Relaxed point defects in Ba2GaGeN (P21/m)

Each is one defect in a periodic cell, named by the atoms that it adds and removes. Nearby atoms may have rearranged, and its site needn't be the most stable one. Unless it was free, the lattice is the bulk crystal's, which may come from another functional.

One N vacancy (Ba20Ga10Ge10N9, charge +1), loosely relaxed in r2SCAN+rVV10:
49
Lattice="-4.2436 -4.1837 -8.7717 7.2464 -8.3675 0.0071 -3.0028 -8.3675 8.7647" pbc="T T T"
N -3.419 -5.248 -7.298
Ga -1.654 -9.417 -6.606
Ga -1.661 -5.216 -6.617
Ge -0.384 -11.499 -6.15
Ge -0.369 -7.328 -6.215
Ba 3.231 -11.495 -5.371
Ba -4.056 -7.332 -5.397
Ba -0.208 -5.356 -3.468
Ba -0.209 -13.597 -3.36
Ba -0.223 -9.451 -3.358
Ge 3.441 -13.553 -2.583
Ge 3.425 -9.467 -2.58
Ge -3.889 -9.422 -2.61
Ga -2.609 -11.522 -2.166
Ga -2.604 -7.342 -2.168
Ga 4.811 -11.503 -2.101
N -0.845 -15.679 -1.522
N -0.835 -11.534 -1.524
N -0.828 -7.34 -1.52
Ba 1.601 -15.678 -0.352
Ba -5.644 -11.488 -0.355
Ba 1.624 -11.5 -0.348
Ba 1.604 -7.326 -0.345
Ba 1.616 -3.134 -0.286
Ba -1.608 -17.773 0.333
Ba -1.607 -13.598 0.345
Ba -1.601 -9.458 0.334
Ba 5.598 -9.31 0.412
Ba -1.631 -5.34 0.408
N 0.832 -17.766 1.508
N 0.831 -13.595 1.516
N 0.823 -9.42 1.521
N 0.83 -5.212 1.479
Ga -4.651 -9.417 2.15
Ga 2.593 -13.58 2.164
Ga 2.588 -9.418 2.171
Ge -3.376 -11.506 2.625
Ge 3.896 -11.497 2.577
Ge -3.383 -7.314 2.582
Ba 0.224 -15.696 3.359
Ba 0.188 -11.52 3.364
Ba 0.237 -7.34 3.377
Ba -3.188 -9.289 5.317
Ba 4.012 -13.561 5.413
Ge 0.333 -13.597 6.174
Ge 0.345 -9.423 6.18
Ga 1.63 -15.683 6.602
Ga 1.625 -11.505 6.605
N 3.405 -15.688 7.252

One N vacancy (Ba20Ga10Ge10N9, charge +2, atomic moments summing to 0.4 μB), loosely relaxed in r2SCAN+rVV10:
49
Lattice="-4.2436 -4.1837 -8.7717 7.2464 -8.3675 0.0071 -3.0028 -8.3675 8.7647" pbc="T T T"
N -3.423 -5.25 -7.305
Ga -1.653 -9.425 -6.601
Ga -1.668 -5.216 -6.61
Ge -0.373 -11.504 -6.154
Ge -0.382 -7.328 -6.204
Ba 3.215 -11.494 -5.442
Ba -4.06 -7.343 -5.407
Ba -0.22 -5.379 -3.476
Ba -0.193 -13.597 -3.356
Ba -0.185 -9.466 -3.343
Ge 3.445 -13.593 -2.598
Ge -3.883 -9.422 -2.62
Ge 3.43 -9.426 -2.585
Ga -2.604 -11.523 -2.171
Ga 4.614 -11.507 -2.185
Ga -2.582 -7.375 -2.168
N -0.84 -15.676 -1.517
N -0.833 -11.534 -1.526
N -0.818 -7.327 -1.515
Ba -5.64 -11.478 -0.365
Ba 1.602 -15.691 -0.343
Ba 1.586 -11.499 -0.302
Ba 1.601 -7.322 -0.337
Ba 1.666 -3.132 -0.262
Ba -1.595 -17.762 0.337
Ba -1.606 -13.602 0.349
Ba -1.595 -9.471 0.346
Ba 5.59 -9.3 0.413
Ba -1.643 -5.36 0.409
N 0.845 -17.76 1.508
N 0.84 -13.605 1.529
N 0.833 -9.418 1.524
N 0.832 -5.205 1.476
Ga 2.601 -13.574 2.178
Ga -4.643 -9.413 2.159
Ga 2.594 -9.426 2.181
Ge 3.923 -11.499 2.574
Ge -3.375 -7.31 2.604
Ge -3.387 -11.511 2.657
Ba 0.22 -15.683 3.347
Ba 0.186 -11.521 3.371
Ba 0.234 -7.342 3.385
Ba -3.208 -9.265 5.295
Ba 4.042 -13.539 5.411
Ge 0.334 -13.593 6.177
Ge 0.339 -9.424 6.175
Ga 1.648 -15.646 6.598
Ga 1.634 -11.502 6.606
N 3.411 -15.695 7.253

One Ge vacancy (Ba20Ga10Ge9N10, charge +2), loosely relaxed in r2SCAN+rVV10:
49
Lattice="-4.2436 -4.1837 -8.7717 7.2464 -8.3675 0.0071 -3.0028 -8.3675 8.7647" pbc="T T T"
N -3.357 -5.195 -7.26
Ga -1.661 -9.395 -6.607
Ga -1.652 -5.272 -6.544
Ge -0.365 -11.497 -6.167
Ge -0.322 -7.323 -6.137
Ba 3.163 -11.499 -5.375
Ba -4.069 -7.347 -5.383
Ba -0.223 -13.589 -3.364
Ba -0.224 -9.427 -3.354
Ba -0.21 -5.267 -3.311
Ge 3.387 -13.599 -2.634
Ge -3.89 -9.42 -2.609
Ge 3.386 -9.42 -2.611
Ga -2.615 -11.515 -2.17
Ga 4.66 -11.511 -2.169
Ga -2.613 -7.334 -2.178
N -0.859 -15.662 -1.458
N -0.862 -11.52 -1.478
N -0.843 -7.333 -1.51
N -0.812 -3.147 -1.542
Ba 1.61 -15.676 -0.375
Ba -5.647 -11.505 -0.364
Ba 1.607 -11.496 -0.362
Ba 1.61 -3.132 -0.356
Ba 1.621 -7.314 -0.342
Ba -1.604 -17.777 0.321
Ba -1.611 -13.624 0.318
Ba -1.575 -9.395 0.303
Ba 5.635 -9.429 0.349
Ba -1.611 -5.227 0.34
N 0.874 -17.827 1.529
N 0.821 -13.597 1.51
N 0.821 -9.426 1.517
N 0.835 -5.214 1.498
Ga 2.582 -13.61 2.153
Ga -4.641 -9.373 2.168
Ga 2.588 -9.405 2.157
Ge 3.879 -11.51 2.605
Ge -3.33 -7.32 2.61
Ba 0.252 -11.498 3.347
Ba 0.195 -15.682 3.387
Ba 0.223 -7.307 3.368
Ba 4.024 -13.577 5.415
Ba -3.226 -9.387 5.435
Ge 0.371 -13.602 6.149
Ge 0.358 -9.423 6.135
Ga 1.65 -15.694 6.603
Ga 1.634 -11.502 6.602
N 3.44 -15.709 7.228

One Ge vacancy (Ba20Ga10Ge9N10, charge +3, atomic moments summing to 0.4 μB), relaxed in r2SCAN+rVV10:
49
Lattice="-4.2436 -4.1837 -8.7717 7.2464 -8.3675 0.0071 -3.0028 -8.3675 8.7647" pbc="T T T"
N -3.347 -5.179 -7.264
Ga -1.671 -9.41 -6.613
Ga -1.704 -5.47 -6.54
Ge -0.337 -11.495 -6.177
Ge -0.285 -7.359 -6.117
Ba 3.157 -11.493 -5.392
Ba -4.131 -7.399 -5.354
Ba -0.223 -13.578 -3.363
Ba -0.211 -9.448 -3.347
Ba -0.219 -5.288 -3.28
Ge 3.398 -13.598 -2.671
Ge -3.886 -9.43 -2.593
Ge 3.392 -9.42 -2.623
Ga -2.617 -11.52 -2.163
Ga 4.664 -11.509 -2.193
Ga -2.61 -7.342 -2.19
N -0.812 -3.142 -1.555
N -0.86 -15.661 -1.458
N -0.863 -11.518 -1.472
N -0.845 -7.342 -1.513
Ba 1.603 -15.629 -0.414
Ba -5.64 -11.502 -0.354
Ba 1.611 -11.501 -0.369
Ba 1.607 -3.16 -0.396
Ba 1.623 -7.315 -0.35
Ba -1.598 -17.781 0.317
Ba -1.601 -13.633 0.295
Ba -1.574 -9.378 0.287
Ba 5.639 -9.443 0.346
Ba -1.604 -5.226 0.317
N 0.894 -17.829 1.532
N 0.817 -13.606 1.517
N 0.825 -9.425 1.509
N 0.833 -5.203 1.496
Ga 2.568 -13.594 2.158
Ga 2.586 -9.407 2.15
Ga -4.673 -9.176 2.163
Ge 3.881 -11.51 2.628
Ge -3.279 -7.279 2.629
Ba 0.155 -15.645 3.422
Ba 0.264 -11.486 3.358
Ba 0.215 -7.327 3.368
Ba 4.017 -13.571 5.433
Ba -3.22 -9.362 5.461
Ge 0.35 -9.423 6.146
Ge 0.386 -13.6 6.156
Ga 1.656 -15.698 6.609
Ga 1.634 -11.496 6.601
N 3.442 -15.704 7.246

One Ba vacancy (Ba19Ga10Ge10N10, charge -2), loosely relaxed in r2SCAN+rVV10:
49
Lattice="-4.2436 -4.1837 -8.7717 7.2464 -8.3675 0.0071 -3.0028 -8.3675 8.7647" pbc="T T T"
N -3.297 -5.386 -7.491
Ga -1.694 -9.381 -6.58
Ga -1.653 -5.203 -6.624
Ge -0.435 -11.489 -6.16
Ge -0.352 -7.321 -6.132
Ba -4.03 -7.178 -5.43
Ba -0.158 -13.544 -3.404
Ba -0.164 -9.438 -3.403
Ba -0.27 -5.201 -3.403
Ge 3.345 -13.601 -2.553
Ge -3.844 -9.411 -2.644
Ge 3.328 -9.392 -2.473
Ga -2.601 -11.519 -2.181
Ga 4.608 -11.495 -2.179
Ga -2.587 -7.306 -2.168
N -0.838 -3.138 -1.579
N -0.823 -15.675 -1.533
N -0.829 -11.524 -1.516
N -0.808 -7.324 -1.518
Ba 1.611 -15.661 -0.366
Ba 1.605 -3.159 -0.383
Ba 1.602 -11.513 -0.331
Ba 1.589 -7.282 -0.321
Ba -5.646 -11.504 -0.237
Ba -1.6 -13.638 0.328
Ba -1.625 -9.413 0.321
Ba -1.618 -5.217 0.334
Ba 5.679 -9.384 0.427
Ba -1.561 -17.833 0.458
N 0.945 -17.62 1.311
N 0.811 -13.611 1.55
N 0.79 -9.432 1.497
N 0.78 -5.174 1.539
Ga 2.584 -13.62 2.197
Ga -4.653 -9.432 2.163
Ga 2.559 -9.402 2.159
Ge -3.33 -11.5 2.527
Ge 3.85 -11.502 2.619
Ge -3.347 -7.311 2.663
Ba 0.246 -15.844 3.375
Ba 0.198 -11.536 3.361
Ba 0.177 -7.309 3.362
Ba -3.258 -9.403 5.427
Ba 4.036 -13.608 5.469
Ge 0.395 -13.619 6.136
Ge 0.36 -9.419 6.145
Ga 1.654 -11.513 6.598
Ga 1.633 -15.7 6.678
N 3.416 -15.677 7.31

One Ga vacancy (Ba20Ga9Ge10N10, charge -3), relaxed in r2SCAN+rVV10:
49
Lattice="-4.2436 -4.1837 -8.7717 7.2464 -8.3675 0.0071 -3.0028 -8.3675 8.7647" pbc="T T T"
N -3.403 -5.159 -7.2
Ga -1.628 -9.438 -6.555
Ga -1.631 -5.196 -6.56
Ge -0.327 -11.518 -6.151
Ge -0.348 -7.305 -6.113
Ba -4.036 -7.324 -5.465
Ba 3.217 -11.53 -5.258
Ba -0.211 -13.604 -3.385
Ba -0.237 -9.314 -3.355
Ba -0.451 -5.038 -3.233
Ge 3.257 -13.73 -2.652
Ge -3.876 -9.48 -2.562
Ge 3.284 -9.312 -2.623
Ga -2.562 -11.526 -2.169
Ga -2.684 -7.333 -2.151
N -0.83 -15.707 -1.491
N -0.786 -11.516 -1.506
N -0.893 -7.299 -1.5
N -0.431 -3.145 -1.314
Ba 1.716 -11.495 -0.456
Ba 1.566 -7.251 -0.365
Ba 1.602 -15.709 -0.34
Ba -5.697 -11.546 -0.321
Ba 1.827 -3.124 -0.29
Ba 5.647 -9.582 0.215
Ba -1.581 -5.062 0.214
Ba -1.607 -17.839 0.334
Ba -1.569 -13.599 0.325
Ba -1.599 -9.416 0.32
N 0.813 -17.815 1.491
N 0.837 -13.58 1.47
N 0.839 -9.395 1.472
N 0.839 -5.284 1.581
Ga 2.609 -13.606 2.126
Ga 2.602 -9.395 2.141
Ga -4.667 -9.419 2.163
Ge -3.326 -11.485 2.563
Ge 3.862 -11.505 2.613
Ge -3.372 -7.328 2.6
Ba 0.224 -11.521 3.323
Ba 0.185 -15.694 3.369
Ba 0.178 -7.327 3.353
Ba 4.029 -13.644 5.409
Ba -3.432 -9.605 5.525
Ge 0.382 -13.565 6.104
Ge 0.429 -9.41 6.096
Ga 1.587 -15.683 6.583
Ga 1.672 -11.508 6.56
N 3.379 -15.706 7.244

One Ga vacancy (Ba20Ga9Ge10N10, charge -1), loosely relaxed in r2SCAN+rVV10:
49
Lattice="-4.2436 -4.1837 -8.7717 7.2464 -8.3675 0.0071 -3.0028 -8.3675 8.7647" pbc="T T T"
N -3.407 -5.171 -7.213
Ga -1.639 -5.205 -6.561
Ga -1.636 -9.432 -6.538
Ge -0.336 -11.516 -6.142
Ge -0.359 -7.306 -6.106
Ba -4.032 -7.341 -5.479
Ba 3.206 -11.523 -5.355
Ba -0.201 -13.619 -3.375
Ba -0.213 -9.333 -3.351
Ba -0.388 -5.022 -3.235
Ge 3.264 -13.708 -2.644
Ge -3.906 -9.427 -2.612
Ge 3.297 -9.319 -2.638
Ga -2.56 -11.504 -2.177
Ga -2.62 -7.299 -2.146
N -0.841 -15.711 -1.506
N -0.808 -11.499 -1.507
N -0.858 -7.327 -1.497
N -0.443 -3.138 -1.319
Ba 1.667 -11.498 -0.407
Ba 1.591 -15.708 -0.338
Ba -5.668 -11.555 -0.325
Ba 1.562 -7.239 -0.321
Ba 1.817 -3.14 -0.287
Ba 5.658 -9.582 0.219
Ba -1.585 -5.051 0.206
Ba -1.622 -17.831 0.346
Ba -1.601 -13.602 0.325
Ba -1.606 -9.396 0.34
N 0.813 -17.795 1.493
N 0.826 -13.585 1.477
N 0.842 -9.41 1.482
N 0.839 -5.282 1.582
Ga 2.6 -13.608 2.138
Ga -4.666 -9.412 2.157
Ga 2.6 -9.392 2.162
Ge -3.335 -11.482 2.57
Ge 3.849 -11.505 2.62
Ge -3.376 -7.326 2.585
Ba 0.177 -15.67 3.328
Ba 0.205 -11.514 3.328
Ba 0.169 -7.328 3.351
Ba 4.045 -13.663 5.386
Ba -3.367 -9.619 5.521
Ge 0.336 -13.632 6.091
Ge 0.372 -9.411 6.124
Ga 1.655 -15.722 6.602
Ga 1.671 -11.54 6.564
N 3.41 -15.671 7.261

One Ga vacancy (Ba20Ga9Ge10N10, charge -2, atomic moments summing to 0.5 μB), relaxed in r2SCAN+rVV10:
49
Lattice="-4.2436 -4.1837 -8.7717 7.2464 -8.3675 0.0071 -3.0028 -8.3675 8.7647" pbc="T T T"
N -3.403 -5.172 -7.208
Ga -1.633 -5.205 -6.562
Ga -1.632 -9.437 -6.548
Ge -0.327 -11.518 -6.149
Ge -0.351 -7.31 -6.116
Ba -4.04 -7.337 -5.465
Ba 3.207 -11.532 -5.314
Ba -0.2 -13.614 -3.377
Ba -0.225 -9.331 -3.346
Ba -0.428 -5.031 -3.24
Ge 3.268 -13.704 -2.641
Ge -3.884 -9.459 -2.597
Ge 3.283 -9.314 -2.632
Ga -2.566 -11.518 -2.168
Ga -2.656 -7.318 -2.157
N -0.835 -15.714 -1.501
N -0.797 -11.51 -1.504
N -0.879 -7.311 -1.501
N -0.444 -3.14 -1.321
Ba 1.691 -11.494 -0.425
Ba 1.595 -15.71 -0.343
Ba -5.68 -11.551 -0.327
Ba 1.557 -7.242 -0.339
Ba 1.818 -3.126 -0.293
Ba 5.654 -9.576 0.227
Ba -1.593 -5.059 0.211
Ba -1.608 -17.836 0.346
Ba -1.583 -13.605 0.323
Ba -1.597 -9.402 0.332
N 0.817 -17.805 1.495
N 0.833 -13.583 1.474
N 0.842 -9.4 1.478
N 0.838 -5.282 1.58
Ga 2.606 -13.609 2.134
Ga -4.662 -9.411 2.156
Ga 2.603 -9.393 2.154
Ge -3.338 -11.482 2.572
Ge 3.859 -11.505 2.612
Ge -3.366 -7.326 2.593
Ba 0.18 -15.677 3.343
Ba 0.218 -11.514 3.327
Ba 0.172 -7.329 3.349
Ba 4.034 -13.654 5.399
Ba -3.393 -9.605 5.52
Ge 0.366 -13.599 6.09
Ge 0.397 -9.413 6.124
Ga 1.617 -15.698 6.597
Ga 1.67 -11.524 6.559
N 3.392 -15.691 7.256

One interstitial N atom (Ba20Ga10Ge10N11, charge +1), loosely relaxed in r2SCAN+rVV10:
51
Lattice="-4.2436 -4.1837 -8.7717 7.2464 -8.3675 0.0071 -3.0028 -8.3675 8.7647" pbc="T T T"
N -3.449 -5.225 -7.302
Ga -1.666 -9.43 -6.672
Ga -1.694 -5.21 -6.617
Ge -0.392 -11.529 -6.245
Ge -0.404 -7.306 -6.238
Ba -4.042 -7.334 -5.468
Ba 3.145 -11.434 -5.347
N 2.256 -9.373 -3.634
Ba -0.313 -9.426 -3.479
Ba -0.222 -13.564 -3.399
Ba -0.168 -5.308 -3.417
Ge 3.334 -13.633 -2.681
Ge -3.932 -9.427 -2.653
Ge 3.565 -9.422 -2.415
Ga 4.73 -11.685 -2.195
Ga -2.635 -11.519 -2.209
Ga -2.621 -7.334 -2.185
N -0.782 -3.177 -1.558
N -0.828 -15.676 -1.536
N -0.896 -11.538 -1.514
N -0.885 -7.31 -1.494
Ba 1.558 -11.534 -0.423
Ba 1.584 -7.323 -0.414
Ba 1.581 -15.679 -0.331
Ba -5.651 -11.477 -0.311
Ba 1.61 -3.134 -0.347
Ba -1.622 -13.597 0.318
Ba -1.635 -9.433 0.294
Ba 5.667 -9.416 0.315
Ba -1.613 -5.271 0.345
Ba -1.588 -17.755 0.37
N 0.849 -13.547 1.412
N 0.802 -9.431 1.418
N 0.814 -5.254 1.438
N 0.842 -17.752 1.491
Ga 2.58 -13.579 2.136
Ga 2.569 -9.41 2.069
Ga -4.661 -9.402 2.187
Ge -3.4 -11.502 2.641
Ge 3.862 -11.482 2.556
Ge -3.419 -7.316 2.666
Ba 0.2 -11.5 3.295
Ba 0.202 -7.346 3.289
Ba 0.141 -15.75 3.421
Ba 4.094 -13.534 5.371
Ba -3.104 -9.429 5.406
Ge 0.364 -13.558 6.094
Ge 0.347 -9.428 6.102
Ga 1.726 -15.523 6.587
Ga 1.669 -11.49 6.565
N 3.436 -15.639 7.278

One interstitial N atom (Ba20Ga10Ge10N11, charge +3), loosely relaxed in r2SCAN+rVV10:
51
Lattice="-4.2436 -4.1837 -8.7717 7.2464 -8.3675 0.0071 -3.0028 -8.3675 8.7647" pbc="T T T"
N -3.461 -5.148 -7.323
Ga -1.687 -5.176 -6.779
Ga -1.704 -9.372 -6.562
Ge -0.364 -7.19 -6.162
Ge -0.394 -11.482 -6.126
Ba 3.144 -11.513 -5.425
Ba -4.054 -7.262 -5.417
Ba -0.204 -13.599 -3.356
Ba -0.231 -9.414 -3.361
Ba -0.232 -5.351 -3.172
Ge -3.92 -9.418 -2.664
Ge 3.362 -13.619 -2.61
Ge 3.348 -9.422 -2.647
Ga -2.604 -11.514 -2.234
Ga 4.652 -11.525 -2.195
Ga -2.648 -7.372 -2.129
N -0.853 -11.513 -1.554
N -0.89 -15.682 -1.471
N -0.867 -3.142 -1.48
N -0.896 -7.404 -1.44
Ba -5.699 -11.459 -0.475
Ba 1.547 -15.673 -0.366
Ba 1.592 -11.519 -0.362
Ba 1.56 -3.152 -0.379
Ba 1.546 -7.346 -0.291
Ba -1.634 -17.792 0.317
Ba -1.648 -13.553 0.311
Ba -1.655 -9.515 0.334
Ba 5.571 -9.398 0.356
Ba -1.643 -5.239 0.372
N -3.809 -11.575 1.397
N 0.801 -17.858 1.505
N 0.82 -13.607 1.51
N 0.818 -9.435 1.515
N 0.816 -5.19 1.503
Ga -4.686 -9.449 2.061
Ga 2.555 -13.638 2.188
Ga 2.568 -9.422 2.177
Ge 3.869 -11.53 2.645
Ge -3.341 -7.43 2.603
Ge -3.296 -11.492 3.154
Ba 0.159 -15.712 3.357
Ba 0.256 -11.515 3.388
Ba 0.167 -7.331 3.351
Ba 3.978 -13.575 5.402
Ba -3.259 -9.306 5.566
Ge 0.299 -13.59 6.128
Ge 0.338 -9.42 6.133
Ga 1.561 -15.665 6.566
Ga 1.614 -11.5 6.61
N 3.303 -15.632 7.245

One interstitial N atom (Ba20Ga10Ge10N11, charge -1), loosely relaxed in r2SCAN+rVV10:
51
Lattice="-4.2436 -4.1837 -8.7717 7.2464 -8.3675 0.0071 -3.0028 -8.3675 8.7647" pbc="T T T"
N -3.478 -5.282 -7.354
Ga -1.638 -9.428 -6.644
Ga -1.749 -5.333 -6.646
Ge -0.331 -11.484 -6.155
Ge -0.372 -7.339 -6.212
Ba 3.162 -11.518 -5.453
Ba -4.051 -7.374 -5.445
Ba -0.126 -5.101 -3.605
Ba -0.21 -13.571 -3.339
Ba -0.204 -9.399 -3.338
Ge 3.387 -13.618 -2.675
Ge 3.4 -9.421 -2.692
Ge -3.85 -9.425 -2.639
Ga 4.667 -11.531 -2.267
Ga -2.557 -7.335 -2.198
Ga -2.573 -11.492 -2.116
N -0.809 -3.166 -1.622
N -0.797 -15.651 -1.504
N -0.796 -11.495 -1.475
N -0.818 -7.381 -1.49
Ba 1.622 -15.664 -0.381
Ba -5.668 -11.491 -0.396
Ba 1.627 -7.329 -0.408
Ba 1.602 -3.157 -0.415
Ba 1.653 -11.483 -0.336
Ba 5.66 -9.455 0.201
Ba -1.552 -5.249 0.225
Ba -1.607 -17.791 0.286
Ba -1.592 -13.51 0.464
Ba -1.576 -9.489 0.464
N 0.923 -13.608 1.434
N 0.941 -9.37 1.433
N 0.753 -17.702 1.48
N 0.839 -5.263 1.481
Ga 2.682 -13.584 2.103
Ga 2.697 -9.397 2.115
Ga -4.744 -9.305 2.137
Ge -3.676 -11.504 2.395
Ge 4.001 -11.497 2.543
Ge -3.331 -7.303 2.554
Ba 0.177 -15.616 3.331
N -2.065 -11.513 3.294
Ba 0.262 -7.379 3.34
Ba 0.435 -11.488 3.448
Ba -3.11 -9.551 5.153
Ba 4.059 -13.584 5.404
Ge 0.407 -13.613 6.185
Ge 0.394 -9.383 6.223
Ga 1.708 -15.713 6.524
Ga 1.668 -11.475 6.66
N 3.456 -15.667 7.22

One interstitial N atom (Ba20Ga10Ge10N11, charge +2, atomic moments summing to 0.5 μB), loosely relaxed in r2SCAN+rVV10:
51
Lattice="-4.2436 -4.1837 -8.7717 7.2464 -8.3675 0.0071 -3.0028 -8.3675 8.7647" pbc="T T T"
N -3.412 -5.146 -7.312
Ga -1.611 -5.267 -6.798
Ga -1.689 -9.408 -6.58
Ge -0.402 -11.513 -6.162
Ge -0.358 -7.285 -6.145
Ba 3.168 -11.517 -5.416
Ba -4.016 -7.267 -5.431
Ba -0.233 -13.602 -3.383
Ba -0.236 -9.426 -3.357
Ba -0.264 -5.301 -3.246
Ge -3.915 -9.419 -2.664
Ge 3.344 -9.405 -2.664
Ge 3.328 -13.615 -2.584
Ga -2.623 -11.534 -2.22
Ga 4.622 -11.507 -2.167
Ga -2.643 -7.365 -2.139
N -0.868 -15.726 -1.562
N -0.859 -11.499 -1.564
N -0.888 -7.364 -1.475
N -0.875 -3.144 -1.499
Ba 1.559 -15.674 -0.352
Ba 1.57 -11.508 -0.374
Ba 1.556 -3.168 -0.394
Ba -5.61 -11.447 -0.325
Ba 1.544 -7.367 -0.321
Ba -1.647 -17.775 0.339
Ba -1.614 -13.651 0.261
Ba -1.74 -9.554 0.375
Ba 5.622 -9.403 0.355
Ba -1.637 -5.245 0.365
N -3.502 -12.057 1.319
N 0.8 -13.606 1.526
N 0.765 -9.45 1.488
N 0.82 -5.202 1.495
N 0.813 -17.748 1.561
Ga 2.537 -13.583 2.182
Ga 2.522 -9.436 2.158
Ga 2.45 -17.521 2.351
Ge 3.856 -11.51 2.629
Ge -3.326 -7.272 2.631
Ge -3.456 -11.349 3.008
Ba 0.149 -7.33 3.349
Ba 0.029 -15.595 3.429
Ba 0.153 -11.506 3.363
Ba 4.019 -13.585 5.414
Ba -3.226 -9.319 5.547
Ge 0.326 -9.417 6.087
Ge 0.316 -13.596 6.158
Ga 1.609 -15.668 6.614
Ga 1.617 -11.512 6.555
N 3.364 -15.64 7.295

One interstitial Ge atom (Ba20Ga10Ge11N10, charge +2), loosely relaxed in r2SCAN+rVV10:
51
Lattice="-4.2436 -4.1837 -8.7717 7.2464 -8.3675 0.0071 -3.0028 -8.3675 8.7647" pbc="T T T"
N -3.423 -5.221 -7.19
Ga -1.693 -9.355 -6.463
Ga -1.674 -5.204 -6.471
Ge -0.393 -7.297 -6.053
Ge -0.49 -11.522 -5.867
Ba -4.053 -7.299 -5.355
Ba 3.178 -11.513 -5.283
Ga -1.922 -11.488 -3.722
Ba 0.01 -13.862 -3.263
Ba 0.043 -9.15 -3.264
Ba -0.187 -5.153 -3.264
Ge -3.714 -9.544 -2.781
Ge 3.428 -13.622 -2.54
Ge 3.394 -9.401 -2.524
Ga 4.67 -11.48 -2.094
Ga -2.532 -7.341 -2.149
N -0.814 -11.507 -2.001
N -0.826 -15.763 -1.39
Ge -2.696 -11.544 -1.394
N -0.81 -7.315 -1.361
N -0.828 -3.08 -1.385
Ba 1.516 -11.506 -0.349
Ba 1.624 -3.092 -0.256
Ba 1.637 -15.741 -0.227
Ba -5.643 -11.518 -0.189
Ba 1.637 -7.261 -0.219
Ba -1.631 -17.802 0.425
Ba 5.609 -9.422 0.441
Ba -1.633 -5.189 0.358
Ba -1.642 -13.776 0.503
Ba -1.665 -9.312 0.455
N 0.802 -13.586 1.484
N 0.783 -9.439 1.518
N 0.84 -5.182 1.542
N 0.807 -17.815 1.581
Ga 2.546 -13.572 2.207
Ga 2.509 -9.47 2.261
Ga -4.685 -9.443 2.275
Ge 3.83 -11.515 2.674
Ge -3.47 -7.309 2.683
Ge -3.405 -11.498 2.79
Ba -0.092 -7.315 3.168
Ba 0.241 -15.696 3.437
Ba 0.167 -11.543 3.423
Ba 4.053 -13.676 5.486
Ba -3.181 -9.384 5.511
Ge 0.55 -9.307 5.949
Ge 0.353 -13.595 6.22
Ga 1.686 -11.534 6.618
Ga 1.658 -15.683 6.68
N 3.408 -15.677 7.377

One interstitial Ge atom (Ba20Ga10Ge11N10, charge +4), loosely relaxed in r2SCAN+rVV10:
51
Lattice="-4.2436 -4.1837 -8.7717 7.2464 -8.3675 0.0071 -3.0028 -8.3675 8.7647" pbc="T T T"
N -3.435 -5.23 -7.194
Ga -1.675 -5.239 -6.538
Ga -1.7 -9.349 -6.426
Ge -0.392 -7.297 -6.063
Ge -0.494 -11.504 -5.774
Ba -4.063 -7.295 -5.356
Ba 3.174 -11.512 -5.294
Ga -1.919 -11.416 -3.65
Ba 0.086 -9.111 -3.271
Ba -0.196 -5.131 -3.305
Ba -0.004 -13.843 -3.235
Ge -3.726 -9.528 -2.675
Ge 3.431 -13.62 -2.556
Ge 3.389 -9.42 -2.549
Ga 4.658 -11.486 -2.099
Ga -2.501 -7.305 -2.144
N -0.904 -11.475 -1.829
N -0.834 -15.763 -1.403
Ge -2.791 -11.567 -1.395
N -0.763 -7.291 -1.411
N -0.832 -3.09 -1.42
Ba 1.646 -15.73 -0.254
Ba 1.526 -11.494 -0.305
Ba 1.599 -3.127 -0.269
Ba -5.759 -11.525 -0.206
Ba 1.658 -7.25 -0.206
Ba -1.641 -17.795 0.424
Ba 5.584 -9.453 0.434
Ba -1.584 -9.291 0.426
Ba -1.622 -5.171 0.366
Ba -1.58 -13.828 0.513
N 0.84 -13.586 1.501
N 0.807 -17.818 1.572
N 0.82 -9.418 1.554
N 0.839 -5.19 1.578
Ga 2.58 -13.583 2.214
Ga -4.673 -9.429 2.212
Ga 2.526 -9.465 2.327
Ge -3.298 -11.507 2.502
Ge -3.442 -7.328 2.649
Ge 3.851 -11.513 2.707
Ba -0.066 -7.314 3.197
Ba 0.24 -15.714 3.419
Ba 0.181 -11.561 3.41
Ba 4.032 -13.695 5.48
Ba -3.234 -9.385 5.49
Ge 0.52 -9.319 6.034
Ge 0.344 -13.604 6.203
Ga 1.686 -11.562 6.611
Ga 1.622 -15.697 6.671
N 3.37 -15.695 7.346

One interstitial Ge atom (Ba20Ga10Ge11N10, charge -2), loosely relaxed in r2SCAN+rVV10:
51
Lattice="-4.2436 -4.1837 -8.7717 7.2464 -8.3675 0.0071 -3.0028 -8.3675 8.7647" pbc="T T T"
N -3.412 -5.132 -7.324
Ga -1.608 -9.352 -6.61
Ga -1.644 -5.096 -6.544
Ge -0.379 -11.478 -6.188
Ge -0.309 -7.271 -6.163
Ba 2.941 -11.536 -5.421
Ba -3.939 -7.253 -5.446
Ba -0.153 -13.613 -3.4
Ba -0.172 -9.401 -3.387
Ba -0.035 -5.333 -3.346
Ge -3.774 -9.423 -2.699
Ge 3.396 -13.593 -2.537
Ge 3.397 -9.407 -2.537
Ga 4.866 -11.507 -2.33
Ga -2.52 -11.521 -2.21
Ga -2.546 -7.277 -2.22
N -0.744 -15.767 -1.622
N -0.726 -11.525 -1.609
N -0.764 -7.28 -1.557
N -0.747 -3.137 -1.327
Ba 1.668 -11.521 -0.386
Ba 1.7 -15.79 -0.347
Ba -5.575 -11.507 -0.342
Ba 1.672 -7.267 -0.348
Ba 1.704 -3.034 -0.323
Ba -1.487 -13.739 0.202
Ba -1.515 -9.302 0.217
Ba -1.575 -17.811 0.268
Ba 5.671 -9.442 0.266
Ba -1.554 -5.183 0.277
N 0.824 -17.848 1.421
N 0.916 -13.677 1.449
N 0.894 -9.396 1.441
N 0.879 -5.179 1.477
Ge -2.923 -11.508 1.926
Ga 2.678 -13.655 2.11
Ga 2.645 -9.411 2.119
Ga -4.65 -9.519 2.195
Ge 3.921 -11.513 2.589
Ge -3.3 -7.373 2.587
Ba 0.322 -15.781 3.313
Ba 0.268 -11.552 3.266
Ba 0.268 -7.311 3.299
Ge -4.413 -11.47 3.849
Ba 4.113 -13.605 5.352
Ba -3.05 -9.246 5.437
Ge 0.466 -9.43 6.049
Ge 0.412 -13.601 6.099
Ga 1.717 -11.548 6.492
Ga 1.683 -15.697 6.559
N 3.455 -15.651 7.234
